Relaxed structures: P213 PtAl(100) on Fm-3m TiC(100)

2 cells of PtAl(100) on 5 of TiC(100), with [01-1] along [01-3]; the film is strained by −0.7% and −0.7% in the plane and +0.8% along its normal. The learned potential PET-MAD placed the film on the substrate, for up to three pairs of terminations. DFT then relaxed up to 6 Å on each side of the interface, with the rest of the substrate held and the rest of the film rigid, and the same atoms of each slab alone.

The interface (20 Al, 30 C, 20 Pt and 30 Ti atoms), relaxed in r2SCAN+rVV10:
100
Lattice="3.0589 6.1178 0 -6.1178 3.0589 0 0 0 38.4" pbc="T T F"
C -0.001 0 7.426
C -3.06 3.059 7.426
C -0.001 3.059 7.426
C -3.06 6.118 7.426
C -0.001 6.118 7.426
Ti -1.531 1.53 7.527
Ti -4.59 4.589 7.527
Ti -1.531 4.589 7.527
Ti 1.528 4.589 7.527
Ti -1.531 7.648 7.527
Ti -0.001 0.002 9.616
C -1.531 1.529 9.6
Ti -3.06 3.061 9.616
Ti -0.001 3.061 9.616
C -4.59 4.588 9.6
C -1.531 4.588 9.6
C 1.528 4.588 9.6
Ti -3.06 6.12 9.616
Ti -0.001 6.12 9.616
C -1.531 7.647 9.6
Ti -1.531 1.532 11.76
C -3.059 3.058 11.753
C 0 3.058 11.753
Ti -4.589 4.591 11.76
Ti -1.531 4.591 11.76
Ti 1.528 4.591 11.76
C -3.059 6.117 11.753
C 0 6.117 11.753
C 3.059 6.117 11.753
Ti -1.53 7.65 11.76
C -1.531 1.533 13.928
Ti -6.115 3.057 13.908
Ti -3.059 3.058 13.91
Ti 0 3.061 13.904
C -4.588 4.587 13.933
C -1.528 4.588 13.926
C 1.534 4.59 13.921
Ti -3.057 6.118 13.91
Ti 0.001 6.118 13.904
C -1.53 7.647 13.927
Ti 1.55 4.581 16.05
Ti -1.522 1.53 16.054
C -6.104 3.057 16.108
C -3.063 3.06 16.108
C 0.002 3.056 16.074
Ti -4.584 4.586 16.054
Ti -1.544 4.59 16.055
C -3.063 6.114 16.111
C 0.004 6.119 16.063
Ti -1.529 7.649 16.06
Ti -0.007 3.076 18.11
Ti 0.022 6.109 18.082
C -1.53 1.533 18.227
Ti -3.059 3.054 18.199
C -1.522 4.58 18.215
C 1.54 4.604 18.226
Ti -3.057 6.111 18.237
Ti -3.049 9.163 18.207
C -4.604 4.594 18.325
C -1.513 7.619 18.271
Pt -1.75 1.512 20.298
Pt -1.11 4.526 20.28
Al 1.325 4.737 20.259
Al -5.046 4.94 20.303
Al -1.198 7.237 20.276
Pt -2.852 8.942 21.172
Pt -3.144 6.147 21.347
Al -3.021 3.4 21.443
Pt -0.116 6.058 22.543
Al -0.301 3.448 22.603
Pt -4.781 4.553 22.943
Al -1.761 7.88 23.036
Al -0.931 0.628 23.589
Pt -2.482 2.609 23.747
Al -2.409 5.242 23.686
Pt 1.931 4.205 23.759
Pt -0.559 4.33 25.244
Al -0.39 6.854 25.242
Al 1.08 2.338 25.296
Pt -5.134 2.788 25.283
Pt -1.182 1.53 26.169
Al -2.828 3.532 26.167
Al 1.76 5.061 26.167
Pt -2.712 6.118 26.169
Al -0.263 3.434 27.698
Pt -4.727 4.496 27.689
Pt -0.139 6.026 27.689
Al -1.792 8.022 27.698
Pt -2.557 2.654 28.548
Pt 2.031 4.184 28.548
Al -0.885 0.649 28.617
Al -2.415 5.237 28.617
Pt -5.104 2.725 30.146
Pt -0.515 4.254 30.146
Al 1.116 2.252 30.237
Al -0.413 6.84 30.237
Pt -1.22 1.507 30.944
Pt -2.75 6.095 30.944
Al -2.834 3.55 30.991
Al 1.754 5.08 30.991

The strained slab of P213 PtAl(100) alone (20 Al and 20 Pt atoms), relaxed in r2SCAN+rVV10:
40
Lattice="3.0589 6.1178 0 -6.1178 3.0589 0 0 0 24" pbc="T T F"
Al 1.081 2.361 6.766
Pt -5.088 2.793 6.793
Pt -0.5 4.322 6.793
Al -0.449 6.95 6.766
Al -2.796 3.53 7.475
Al 1.793 5.059 7.475
Pt -1.191 1.518 7.584
Pt -2.721 6.106 7.584
Al -0.255 3.429 9.115
Al -1.785 8.017 9.115
Pt -4.712 4.501 9.155
Pt -0.124 6.03 9.155
Al -0.894 0.679 10.004
Pt -2.543 2.691 10
Pt 2.045 4.221 10
Al -2.423 5.268 10.004
Al 1.123 2.308 11.557
Pt -5.114 2.769 11.56
Pt -0.525 4.299 11.56
Al -0.407 6.897 11.557
Pt -1.175 1.531 12.459
Al -2.821 3.533 12.457
Al 1.767 5.062 12.457
Pt -2.705 6.119 12.459
Al -0.256 3.435 13.988
Pt -4.72 4.497 13.979
Pt -0.132 6.027 13.979
Al -1.786 8.023 13.988
Pt -2.55 2.655 14.838
Pt 2.038 4.185 14.838
Al -0.878 0.65 14.906
Al -2.408 5.238 14.906
Pt -5.097 2.725 16.436
Pt -0.508 4.255 16.436
Al 1.123 2.252 16.526
Al -0.407 6.841 16.526
Pt -1.214 1.508 17.234
Pt -2.743 6.096 17.234
Al -2.827 3.551 17.28
Al 1.761 5.081 17.28
